Relaxed structures: amorphous SiO2/HfO2 with an oxide layer of 50% La and 50% Tc

Each slab has the added oxide between SiO2 below and HfO2 above. Learned potentials melted, quenched and relaxed it. DFT then relaxed only its middle, for up to 12 steps.

A slab (Hf24La4O116Si24Tc4), relaxed in r2SCAN:
172
Lattice="10.5 0 0 0 10.5 0 0 0 31" pbc="T T F"
O 7.008 1.477 5.313
O 7.602 4.289 5.346
O 7.91 9.407 5.398
O 3.692 1.853 5.513
O 3.615 4.779 5.613
O 8.846 6.849 5.571
O 2.352 7.379 5.688
O 5.194 10.15 5.717
O 0.074 8.82 5.921
O 2.514 9.981 6.015
Si 6.789 10.482 5.957
Si 7.038 2.917 6.082
Si 9.007 8.393 6.124
Si 7.943 5.652 6.218
Si 3.836 0.393 6.267
Si 3.943 3.288 6.267
Si 2.973 6.073 6.436
Si 1.629 8.667 6.409
O 6.534 6.389 6.53
O 5.534 3.272 6.623
O 8.116 2.613 7.248
O 1.665 5.462 7.187
O 4.109 6.675 7.442
O 2.869 3.189 7.497
O 8.678 5.124 7.582
O 6.96 10.434 7.578
O 8.649 8.45 7.722
O 0.127 3.354 7.801
O 3.984 0.674 7.872
Si 5.672 6.67 7.861
Si 1.584 4.051 7.965
O 1.655 8.47 8.035
Si 9.042 3.619 8.096
Si 7.398 9.168 8.498
O 6.181 8.06 8.557
O 5.913 5.393 8.83
Si 4.023 0.662 9.445
O 1.719 4.365 9.534
O 8.554 3.451 9.638
Si 1.82 8.982 9.609
O 2.649 10.378 9.798
O 4.107 2.213 9.883
O 7.779 9.634 9.98
O 5.343 10.486 10.1
O 0.368 9.255 10.326
O 2.633 8.004 10.699
Si 7.671 3.071 10.925
Si 6.747 10.474 10.903
O 7.467 1.456 11.113
O 6.124 3.6 11.118
Si 1.86 3.929 11.052
Si 4.599 2.995 11.201
O 1.53 2.343 11.305
O 3.445 4.119 11.461
O 0.685 4.742 11.861
Si 10.495 9.432 11.919
O 8.626 3.512 12.172
Si 2.74 8.46 12.275
O 10.428 0.527 12.385
O 4.642 1.815 12.364
O 9.188 8.693 12.435
O 6.645 9.95 12.402
O 3.73 9.738 12.47
Si 1.034 1.689 12.707
O 1.261 8.865 12.764
Si 10 4.182 12.868
Si 3.863 0.664 13.24
O 3.162 7.327 13.377
O 2.334 1.163 13.538
O 0.27 2.868 13.522
La 8.023 7.237 13.653
La 7.375 1.022 13.819
O 9.435 5.322 13.824
O 3.684 3.911 13.963
O 5.887 5.77 14.069
O 6.232 3.151 14.307
O 4.849 0.497 14.533
Tc 5.085 4.381 14.733
Si 3.162 7.298 15
O 6.92 8.731 15.006
O 8.925 2.641 15.155
O 3.769 5.921 15.576
O 9.55 7.734 15.683
O 3.929 8.543 15.67
O 1.071 9.568 15.768
O 1.758 7.174 15.908
Hf 5.542 9.657 15.907
O 7.094 0.72 16.196
Tc 9.122 3.629 16.512
O 4.951 4.02 16.489
O 7.833 4.845 16.576
Tc 0.322 8.338 16.625
O 0.173 4.282 16.66
O 1.398 1.594 17.339
O 8.802 2.573 17.826
La 2.966 5.911 17.788
O 10.009 9.394 17.822
Hf 6.247 4.645 18.007
O 5.678 9.925 17.971
Hf 7.066 0.932 18.14
O 5.265 6.372 18.085
O 0.708 7.106 18.108
O 6.111 2.606 18.425
Tc 1.913 1.336 18.903
O 1.73 10.007 19.094
O 3.765 0.97 19.263
O 2.521 3.06 19.387
O 8.531 0.604 19.544
O 7.38 5.274 19.474
O 4.735 4.525 19.589
O 3.699 7.822 19.595
O 8.996 8.083 19.754
Hf 4.69 9.665 19.855
Hf 10.213 9.824 19.867
Hf 10.421 6.555 19.971
O 9.919 4.635 20.143
O 0.587 1.405 20.169
Hf 4.798 2.593 20.243
Hf 5.315 6.417 20.287
O 6.024 0.692 20.422
O 6.187 8.364 20.384
O 1.74 5.981 20.551
O 0.721 8.383 20.912
O 6.697 3.019 21.138
Hf 8.105 4.568 21.239
Hf 7.8 1.257 21.377
La 1.422 3.686 21.375
Hf 2.607 7.836 21.362
Hf 7.857 7.947 21.403
O 3.765 9.53 21.65
O 6.748 6.196 21.674
O 9.142 2.742 21.84
O 3.749 2.808 21.837
O 4.005 6.418 21.828
O 9.246 6.395 21.808
O 8.869 9.853 21.759
O 2.598 1.039 23.478
O 7.847 1.022 23.477
O 2.598 4.533 23.471
O 7.848 4.523 23.472
O 2.597 8.041 23.475
O 7.847 8.026 23.476
O 5.127 1.03 23.671
O 10.377 1.032 23.674
O 5.127 4.53 23.667
O 10.377 4.53 23.673
O 5.127 8.033 23.669
O 10.375 8.035 23.675
Hf 4.011 2.781 23.956
Hf 9.263 2.779 23.959
Hf 4.015 6.282 23.953
Hf 9.265 6.279 23.958
Hf 4.01 9.782 23.96
Hf 9.261 9.782 23.962
Hf 1.347 1.035 25.065
Hf 6.596 1.025 25.062
Hf 1.352 4.533 25.06
Hf 6.6 4.525 25.057
Hf 1.349 8.036 25.062
Hf 6.598 8.026 25.06
O 2.645 2.788 25.433
O 7.892 2.774 25.43
O 2.648 6.285 25.426
O 7.897 6.27 25.43
O 2.643 9.787 25.435
O 7.892 9.771 25.436
O 0.202 2.784 25.489
O 5.451 2.778 25.484
O 0.207 6.284 25.484
O 5.454 6.279 25.481
O 0.2 9.787 25.491
O 5.45 9.778 25.488

A slab (Hf24La4O116Si24Tc4), relaxed in r2SCAN:
172
Lattice="10.5 0 0 0 10.5 0 0 0 31" pbc="T T F"
O 9.705 2.914 5.348
O 0.666 5.363 5.266
O 2.442 7.147 5.636
O 4.953 0.424 5.707
O 10.183 0.298 5.775
O 7.594 1.298 5.786
O 0.193 8.203 5.872
O 2.316 9.972 5.873
Si 9.18 1.547 6.124
Si 10.303 4.247 6.081
O 4.221 5.457 6.114
Si 0.956 6.766 6.089
O 5.508 2.968 6.242
O 4.506 8.368 6.334
Si 0.749 9.684 6.338
Si 6.073 1.426 6.389
O 6.653 5.391 6.379
Si 3.874 9.891 6.409
O 9.153 5.271 6.54
Si 3.725 6.947 6.572
Si 5.353 4.503 6.759
O 0.578 3.699 7.403
Si 7.882 5.614 7.385
O 9.308 1.839 7.723
O 0.909 6.389 7.688
O 6.154 0.969 7.954
O 7.91 7.113 8.035
O 0.769 9.697 7.971
O 3.804 10.355 7.973
O 3.369 6.848 8.168
O 5.13 4.514 8.38
Si 10.492 2.656 8.498
O 7.689 4.542 8.606
Si 4.909 0.551 8.923
O 1.204 1.643 8.876
Si 2.011 6.292 8.874
Si 1.142 0.022 9.327
O 4.421 1.955 9.51
Si 6.343 4.717 9.516
Si 7.692 7.461 9.627
O 2.287 4.937 9.715
O 9.958 3.383 9.836
O 1.392 7.364 9.965
O 7.213 8.983 9.955
O 6.601 6.278 10.118
O 9.2 7.344 10.249
O 4.952 9.979 10.239
O 2.472 10.483 10.206
O 0.088 9.708 10.312
O 6.248 3.588 10.644
Si 0.094 8.097 10.63
Si 5.069 2.372 10.972
O 6.433 1.181 11.089
Si 2.653 4.454 11.241
Si 6.72 10.046 11.161
Si 3.638 10.412 11.313
Si 10.304 3.342 11.38
O 3.999 3.658 11.406
O 1.346 3.545 11.743
O 4.135 1.299 11.967
O 8.212 10.271 11.985
O 9.678 2.108 12.242
O 0.248 7.846 12.237
O 9.418 4.445 12.279
O 2.598 5.662 12.324
O 6.088 8.988 12.336
O 3.268 9.294 12.358
La 3.906 7.419 13.246
O 8.283 7.698 13.315
O 7.041 3.572 13.416
Tc 8.658 3.209 13.508
Si 8.588 10.486 13.505
Si 9.869 8.034 13.586
Si 6.878 8.437 13.679
O 9.903 9.658 13.964
O 8.56 1.479 14.253
La 1.2 5.231 14.257
O 5.846 7.541 14.466
O 7.37 9.838 14.458
O 10.448 7.031 14.678
O 9.36 3.948 14.856
O 2.371 9.068 15.025
O 2.966 6.199 15.161
O 1.299 2.859 15.412
O 7.644 5.653 15.618
O 3.903 0.693 16.072
Tc 3.229 9.614 16.37
O 4.521 3.784 16.724
O 4.403 8.427 16.742
La 8.059 0.52 16.788
O 7.804 8.111 16.792
O 9.819 2.526 17.133
Tc 0.946 3.076 17.085
O 1.212 4.8 17.139
Tc 7.747 6.447 17.077
La 3.738 5.801 17.238
Hf 4.382 2.138 17.727
O 5.937 0.838 17.802
O 2.249 2.121 17.756
O 2.22 9.765 17.752
O 9.606 10.189 17.812
O 9.138 5.885 17.971
O 6.317 5.995 18.027
O 0.485 3.369 19.32
O 7.888 1.106 19.449
O 4.642 3.396 19.369
O 3.99 0.982 19.485
O 7.597 9.066 19.544
O 4.353 9.03 19.608
O 0.861 0.841 19.677
O 7.761 4.057 19.718
O 4.181 6.151 19.732
O 0.709 8.861 19.693
Hf 6.008 10.439 19.713
Hf 9.826 4.906 19.836
Hf 9.588 10.321 19.788
Hf 5.886 4.909 19.975
Hf 2.439 10.091 19.988
O 1.012 5.951 20.156
O 9.17 6.58 20.852
Hf 7.832 2.415 21.04
Hf 4.427 7.657 21.032
Hf 0.836 2.325 21.09
O 6.249 6.527 21.119
Hf 0.562 7.556 21.118
O 6.02 1.286 21.178
Hf 4.123 2.334 21.15
Hf 7.721 7.909 21.169
O 9.515 1.29 21.336
O 2.542 0.966 21.505
O 2.535 8.566 21.488
O 2.531 3.556 21.571
O 5.894 3.766 21.619
O 9.625 3.803 21.56
O 9.458 9.034 21.586
O 5.964 9.051 21.598
O 0.762 7.786 23.238
O 4.256 7.784 23.249
O 7.755 7.787 23.242
O 0.753 2.536 23.256
O 4.256 2.533 23.251
O 7.755 2.537 23.251
O 0.761 5.061 23.441
O 4.259 5.061 23.441
O 7.759 5.064 23.439
O 0.76 10.316 23.435
O 4.261 10.312 23.448
O 7.758 10.314 23.442
Hf 2.51 3.945 23.735
Hf 6.009 3.947 23.73
Hf 9.508 3.949 23.736
Hf 2.508 9.198 23.727
Hf 6.009 9.199 23.732
Hf 9.509 9.201 23.721
Hf 0.758 1.281 24.836
Hf 4.26 1.284 24.837
Hf 7.759 1.285 24.835
Hf 0.762 6.538 24.824
Hf 4.26 6.532 24.832
Hf 7.76 6.537 24.827
O 2.508 2.578 25.211
O 6.007 2.578 25.206
O 9.502 2.581 25.213
O 2.503 7.83 25.202
O 6.012 7.827 25.204
O 9.51 7.832 25.192
O 2.505 0.135 25.256
O 6.012 0.136 25.263
O 9.511 0.137 25.252
O 2.511 5.387 25.257
O 6.01 5.385 25.255
O 9.511 5.392 25.255

A slab (Hf24La4O116Si24Tc4), relaxed in r2SCAN:
172
Lattice="10.5 0 0 0 10.5 0 0 0 31" pbc="T T F"
O 9.567 7.525 5.116
O 6.724 8.22 5.094
O 1.742 6.793 5.572
O 4.538 7.1 5.615
Si 8.147 7.855 5.884
Si 5.357 8.448 6.033
Si 0.199 6.823 6.094
O 7.968 3.675 6.264
O 10.166 5.298 6.343
Si 3.17 6.574 6.344
O 4.016 9.436 6.375
O 5.403 3.307 6.544
O 6.979 1.038 6.556
O 3.407 5.007 6.595
O 7.877 6.436 6.728
O 8.493 9.266 6.666
Si 6.842 2.643 6.892
Si 8.683 5.002 6.95
O 6.141 8.973 7.39
Si 7.304 10.127 7.377
Si 4.506 4.257 7.511
O 0.11 7.643 7.496
O 3.148 7.397 7.748
Si 3.329 9.028 7.823
O 1.824 9.548 8.073
O 5.345 5.358 8.424
O 6.963 2.756 8.502
O 3.683 3.305 8.522
O 8.854 4.557 8.523
Si 0.592 8.653 8.66
O 7.638 0.006 8.904
O 9.391 1.949 9.149
O 4.172 9.455 9.139
O 10.077 9.801 9.143
Si 8.326 3.193 9.24
Si 9.035 0.418 9.605
O 0.972 7.73 9.921
Si 5.379 5.786 10
Si 3.403 3.601 10.091
O 1.967 4.371 10.245
O 4.581 7.137 10.258
O 6.874 6.039 10.583
Si 4.392 8.726 10.603
O 7.812 3.381 10.748
O 4.588 4.539 10.722
O 3.289 2.251 10.994
O 8.912 0.412 11.203
O 9.314 6.952 11.171
O 5.793 9.291 11.268
Si 0.344 7.446 11.372
O 10.134 4.012 11.518
Si 1.132 4.571 11.619
O 3.271 8.81 11.726
Si 7.892 6.465 11.776
O 1.171 6.16 12.019
Si 8.647 3.7 12.084
O 0.481 8.756 12.295
O 1.562 0.859 12.44
Si 2.526 2.129 12.422
O 1.811 3.576 12.721
O 8.113 5.114 12.697
O 7.359 7.696 12.67
Si 6.434 9.053 12.738
Si 8.636 0.729 12.759
O 8.559 2.357 13.001
Si 0.828 10.09 13.218
O 7.309 10.381 13.174
O 9.873 0.19 13.649
O 3.669 2.132 13.633
La 3.047 7.841 13.807
O 4.026 5.079 13.928
O 5.388 8.734 13.929
O 6.196 3.403 14.027
Tc 4.574 3.538 14.41
O 1.755 9.583 14.391
O 0.853 6.64 14.706
O 9.769 4.763 15.864
O 4.445 3.417 16.074
O 3.739 7.877 16.113
O 8.953 8.885 16.118
Tc 0.656 5.778 16.165
O 5.04 0.606 16.302
La 5.782 8.678 16.265
O 2.184 5.051 16.406
O 2.292 0.988 16.827
O 9.195 1.008 16.875
O 0.564 7.011 17.371
Tc 3.807 0.766 17.524
Tc 9.153 9.892 17.46
O 5.969 6.875 17.6
La 9.078 3.363 17.741
La 2.992 7.033 18.148
O 0.125 9.562 18.283
O 7.647 9.683 18.328
O 0.324 4.4 18.396
O 7.167 4.544 18.433
O 3.957 9.701 18.386
O 4.145 2.054 18.54
Si 5.959 5.624 18.589
O 4.4 5.113 18.67
O 9.123 3.129 20.1
O 2.296 8.359 20.112
O 2.212 5.726 20.204
O 6.199 6 20.183
O 2.204 0.377 20.349
O 9.254 0.428 20.254
O 2.207 3.179 20.261
O 9.211 8.448 20.335
O 5.705 8.518 20.306
O 5.747 0.498 20.374
Hf 0.476 4.406 20.438
O 9.233 5.645 20.415
O 5.72 3.412 20.482
Hf 3.849 4.276 20.569
Hf 0.467 9.627 20.602
Hf 7.544 4.386 20.714
Hf 7.469 9.633 20.656
Hf 4.009 9.686 20.672
Hf 2.172 1.787 21.811
Hf 9.23 1.759 21.794
Hf 2.231 7.018 21.804
Hf 9.258 7.046 21.831
Hf 5.722 1.857 21.851
O 0.408 2.914 21.939
Hf 5.758 7.118 21.851
O 0.55 8.189 22.023
O 3.909 2.865 22.087
O 7.547 2.901 22.117
O 4.046 5.63 22.13
O 3.953 8.183 22.076
O 7.477 8.192 22.112
O 0.556 5.656 22.236
O 0.444 0.368 22.26
O 3.982 0.387 22.297
O 7.525 0.374 22.273
O 7.455 5.658 22.325
O 5.749 1.53 23.949
O 9.242 1.536 23.949
O 2.246 6.778 23.944
O 5.741 6.78 23.947
O 9.241 6.783 23.944
O 2.237 1.529 23.952
O 2.243 4.249 24.14
O 5.742 4.251 24.137
O 9.242 4.256 24.144
O 2.24 9.501 24.141
O 5.742 9.502 24.146
O 9.241 9.506 24.14
Hf 0.491 0.121 24.433
Hf 3.991 0.115 24.432
Hf 7.492 0.121 24.434
Hf 0.493 5.367 24.427
Hf 3.992 5.367 24.427
Hf 7.491 5.369 24.427
Hf 2.241 2.782 25.535
Hf 5.743 2.783 25.531
Hf 9.242 2.783 25.535
Hf 2.24 8.028 25.53
Hf 5.741 8.03 25.533
Hf 9.24 8.033 25.529
O 0.489 1.487 25.91
O 3.994 1.486 25.901
O 7.496 1.488 25.909
O 0.494 6.737 25.898
O 3.992 6.734 25.902
O 7.49 6.737 25.901
O 0.493 3.93 25.958
O 3.992 3.928 25.957
O 7.489 3.931 25.956
O 0.489 9.178 25.957
O 3.988 9.177 25.96
O 7.492 9.179 25.959

A slab (Hf24La4O116Si24Tc4), relaxed in r2SCAN:
172
Lattice="10.5 0 0 0 10.5 0 0 0 31" pbc="T T F"
O 8.241 4.316 5.214
O 5.349 4.508 5.347
O 0.232 5.026 5.333
O 10.277 2.437 5.736
O 2.716 5.594 5.747
O 0.695 7.567 5.804
Si 9.689 3.949 5.92
Si 6.854 4.629 6.029
O 0.072 10.287 5.982
O 8.18 1.117 6.176
Si 1.188 6.043 6.151
O 2.595 9.152 6.163
Si 3.985 4.705 6.272
O 5.634 1.477 6.396
Si 9.772 1.103 6.534
O 3.477 3.138 6.511
O 6.851 6.189 6.539
Si 0.996 9.025 6.47
O 5.046 8.304 6.975
Si 7.044 1.832 7.091
Si 4.295 1.884 7.208
O 6.988 3.467 7.18
Si 3.743 9.258 7.312
O 3.729 0.395 7.525
O 9.613 4.097 7.547
O 4.532 5.652 7.523
Si 5.669 6.847 7.478
O 0.929 5.877 7.762
O 0.747 9.041 8.081
O 9.845 1.242 8.185
O 7.288 1.22 8.587
O 4.702 2.615 8.592
Si 10.188 5.199 8.585
O 3.22 8.6 8.705
O 8.946 6.193 8.87
O 6.398 7.083 8.903
Si 8.711 1.456 9.349
Si 1.756 8.991 9.348
O 0.419 4.483 9.831
Si 7.639 6.516 9.793
O 1.773 0.004 9.978
Si 4.351 2.829 10.144
O 8.408 2.875 10.121
O 3.206 3.994 10.2
O 9.197 0.398 10.446
O 1.33 7.799 10.362
O 7.27 5.181 10.632
Si 1.681 4.12 10.78
O 3.729 1.519 10.935
O 5.733 3.128 10.909
O 7.982 7.678 10.858
Si 7.288 3.619 11.048
Si 2.144 1.08 11.143
O 1.382 2.545 11.236
O 1.748 5.45 11.761
Si 1.166 6.995 11.778
Si 8.69 0.218 11.982
O 7.095 0.252 11.961
O 10.099 6.82 12.153
Si 8.808 7.793 12.242
O 1.931 0.24 12.498
O 9.31 9.303 12.471
O 7.63 3.392 12.609
O 9.288 1.391 12.933
O 1.865 7.962 12.87
O 4.066 9.4 13.152
Si 2.493 9.407 13.296
La 5.515 0.62 13.406
O 7.858 7.35 13.477
Si 8.404 2.503 13.765
O 5.37 4.071 14.213
O 9.339 3.441 14.648
O 7.358 1.687 14.729
O 6.665 9.503 14.743
Si 7.11 7.973 14.769
O 1.927 9.727 14.807
O 1.394 1.822 14.866
O 5.823 6.898 15
O 1.523 6.07 15.236
O 9.985 10.089 15.275
Tc 5.588 5.155 15.494
O 4.197 0.179 15.762
Tc 0.891 0.484 15.796
O 8.036 7.884 16.093
La 0.282 3.915 16.181
O 3.406 7.905 16.294
O 6.93 4.679 16.411
O 4.208 5.013 16.489
La 8.01 0.14 16.58
Tc 1.97 7.062 16.564
O 10.278 1.473 16.846
O 0.72 8.172 17.051
O 2.06 0.21 17.219
Tc 4.111 0.041 17.457
O 10.021 5.731 17.473
O 5.665 9.585 17.651
O 2.244 6.039 17.928
Hf 8.736 7.293 17.85
O 4.592 1.584 18.01
O 1.215 3.547 18.282
O 8.951 9.207 18.454
O 7.004 6.939 18.84
O 7.483 0.935 18.858
O 3.406 9.593 18.866
Hf 0.656 5.403 19.36
La 0.86 9.056 19.472
O 10.367 0.676 19.646
O 9.804 7.028 19.619
Hf 5.792 8.816 19.648
O 4.711 3.823 19.679
O 9.755 3.949 19.706
O 4.631 7.19 19.735
O 7.178 3.893 19.769
Hf 6.15 2.137 19.871
Hf 0.731 2.466 19.946
Hf 5.944 5.508 20.006
O 5.332 0.245 20.135
O 1.786 6.901 20.268
Hf 8.601 0.153 20.491
O 2.538 1.765 20.628
O 1.728 4.251 20.731
O 7.422 8.904 20.741
O 7.628 1.828 21.229
Hf 3.686 0.241 21.295
Hf 3.503 3.666 21.252
Hf 8.619 3.848 21.296
Hf 8.756 7.301 21.323
Hf 3.34 7.43 21.31
O 2.337 9.262 21.3
O 7.293 5.807 21.419
O 9.825 9.097 21.508
O 4.839 2.117 21.738
O 10.141 2.396 21.717
O 4.489 5.536 21.668
O 4.82 8.913 21.674
O 9.89 5.588 21.771
O 3.568 0.338 23.377
O 8.818 0.34 23.379
O 3.57 3.844 23.378
O 8.819 3.837 23.378
O 3.569 7.339 23.378
O 8.818 7.341 23.378
O 0.845 0.337 23.575
O 6.098 0.34 23.575
O 0.849 3.839 23.574
O 6.098 3.839 23.576
O 0.847 7.335 23.575
O 6.098 7.341 23.573
Hf 4.986 2.088 23.859
Hf 10.234 2.089 23.86
Hf 4.984 5.59 23.861
Hf 10.234 5.586 23.861
Hf 4.984 9.09 23.86
Hf 10.233 9.086 23.86
Hf 2.32 0.337 24.962
Hf 7.572 0.339 24.965
Hf 2.322 3.838 24.964
Hf 7.571 3.838 24.965
Hf 2.321 7.336 24.964
Hf 7.57 7.339 24.963
O 3.618 2.09 25.329
O 8.868 2.092 25.336
O 3.618 5.592 25.336
O 8.865 5.59 25.333
O 3.619 9.088 25.335
O 8.869 9.089 25.336
O 1.177 2.089 25.387
O 6.426 2.088 25.39
O 1.175 5.587 25.391
O 6.424 5.59 25.388
O 1.177 9.087 25.385
O 6.427 9.091 25.387

A slab (Hf24La4O116Si24Tc4), relaxed in r2SCAN:
172
Lattice="10.5 0 0 0 10.5 0 0 0 31" pbc="T T F"
O 6.974 1.133 5.178
O 1.548 0.157 5.402
O 4.211 0.313 5.358
O 9.504 0.503 5.368
O 8.792 3.213 5.367
Si 8.408 1.641 5.766
O 10.424 8.464 5.895
Si 5.689 0.572 6.028
O 9.564 5.928 6.016
Si 2.854 0.858 6.074
O 3.076 2.492 6.149
Si 0.152 10.073 6.061
Si 8.686 4.574 6.313
O 7.142 5.053 6.294
O 6.045 9.573 6.522
Si 9.586 7.378 6.793
O 4.683 4.481 6.911
O 8.088 7.968 6.892
O 5.433 1.809 7.065
Si 4.251 2.934 7.211
O 8.391 1.663 7.401
Si 5.97 5.375 7.358
O 5.741 6.997 7.437
Si 6.633 8.383 7.435
O 2.651 0.529 7.684
O 0.504 2.255 7.739
O 0.215 10.229 7.697
O 9.149 4.119 7.807
Si 9.465 2.589 8.203
Si 1.196 0.878 8.318
O 10.138 7.206 8.326
O 3.826 2.789 8.75
O 6.43 4.784 8.794
O 6.766 9.087 8.877
O 1.663 1.317 9.788
O 9.378 2.42 9.789
O 8.557 5.865 9.834
Si 9.885 6.765 9.841
Si 2.816 2.47 9.999
Si 7.176 5.137 10.186
Si 6.515 9.716 10.336
O 2.085 3.86 10.37
O 0.73 6.101 10.484
O 5.092 10.424 10.499
O 7.631 0.337 10.614
O 9.463 8.026 10.724
O 7.615 3.851 11.056
O 10.258 10.421 11.135
Si 9.047 3.111 11.214
O 6.242 6.059 11.164
O 3.598 1.883 11.278
Si 1.183 4.774 11.355
O 6.606 8.548 11.469
Si 4.049 0.358 11.685
Si 8.803 0.442 11.717
O 10.273 4.035 11.686
O 3.022 9.646 11.839
Si 9.976 8.988 11.906
Si 6.782 7.174 12.241
O 8.845 1.934 12.301
O 2.045 5.184 12.656
O 8.682 9.648 12.724
O 8.208 6.507 12.831
La 2.677 7.638 12.804
O 0.488 8.233 12.849
O 4.724 0.675 13.143
O 6.527 4.304 13.685
O 6.031 7.232 13.664
O 0.538 0.117 13.953
O 9.203 4.25 14.217
Tc 7.853 5.226 14.164
O 4.325 8.974 14.438
Si 4.437 0.109 14.627
La 3.278 4.139 14.747
O 3.945 6.405 14.727
Si 5.031 7.586 14.94
O 1.811 8.144 14.963
Tc 0.514 9.295 15.002
O 9.517 8.562 15.148
O 3.134 0.687 15.341
O 5.722 0.473 15.523
O 7.937 1.858 15.539
O 7.536 5.725 15.767
O 5.383 3.131 15.986
O 1.94 3.18 16.07
O 5.717 7.796 16.371
Tc 6.585 1.902 16.522
O 0.808 10.132 16.582
Hf 2.181 1.481 16.994
O 3.607 5.288 17.219
O 2.696 8.009 17.432
O 8.542 9.519 17.535
O 6.495 0.682 17.844
O 7.244 3.08 17.758
Hf 6.773 8.916 17.847
La 6.054 5.07 17.941
O 3.689 1.81 18.145
Tc 3.149 6.631 18.257
O 10.496 7.683 18.332
Hf 10.331 9.668 18.414
O 0.878 1.149 18.506
O 7.346 6.999 18.474
O 4.618 6.943 19.052
O 1.981 6.165 19.457
O 6.279 9.151 19.71
O 5.381 3.767 19.84
O 9.4 0.316 19.908
O 1.267 9.051 19.939
La 7.381 1.838 20.02
Hf 3.839 2.224 20.119
O 2.07 3.368 20.12
Si 7.814 6.934 20.052
O 9.432 3.042 20.173
O 9.008 5.811 20.189
Hf 0.233 7.23 20.265
O 8.841 8.22 20.302
Hf 0.537 1.79 20.47
O 5.228 0.956 20.733
O 2.486 0.908 20.815
O 6.597 6.223 20.843
Hf 9.339 4.36 21.642
O 0.544 5.671 21.603
O 3.815 5.762 21.63
Hf 5.777 9.698 21.615
Hf 2.235 4.588 21.718
Hf 5.507 4.731 21.694
Hf 2.001 9.712 21.702
Hf 9.057 9.766 21.728
O 7.499 0.492 21.852
O 0.297 0.448 21.99
O 7.404 3.614 22.003
O 3.892 8.926 22.034
O 3.945 3.224 22.106
O 0.35 8.344 22.14
O 0.463 3.179 22.198
O 7.358 8.496 22.245
O 2.142 4.42 23.811
O 5.654 4.418 23.814
O 9.15 4.42 23.814
O 2.146 9.668 23.806
O 5.654 9.668 23.808
O 9.149 9.669 23.807
O 2.145 1.891 24.006
O 5.65 1.89 24.003
O 9.147 1.892 24.008
O 2.148 7.14 24.006
O 5.646 7.138 24.002
O 9.146 7.139 24.006
Hf 0.396 3.007 24.297
Hf 3.897 3.005 24.29
Hf 7.399 3.009 24.295
Hf 0.396 8.254 24.288
Hf 3.898 8.255 24.291
Hf 7.397 8.256 24.289
Hf 2.146 0.416 25.393
Hf 5.649 0.419 25.393
Hf 9.147 0.416 25.394
Hf 2.146 5.668 25.398
Hf 5.647 5.671 25.397
Hf 9.146 5.669 25.4
O 0.396 1.562 25.823
O 3.898 1.564 25.815
O 7.396 1.566 25.822
O 0.399 4.373 25.773
O 3.894 4.373 25.762
O 7.402 4.374 25.772
O 0.396 6.816 25.821
O 3.898 6.816 25.823
O 7.393 6.817 25.82
O 0.399 9.619 25.763
O 3.898 9.623 25.761
O 7.4 9.623 25.764
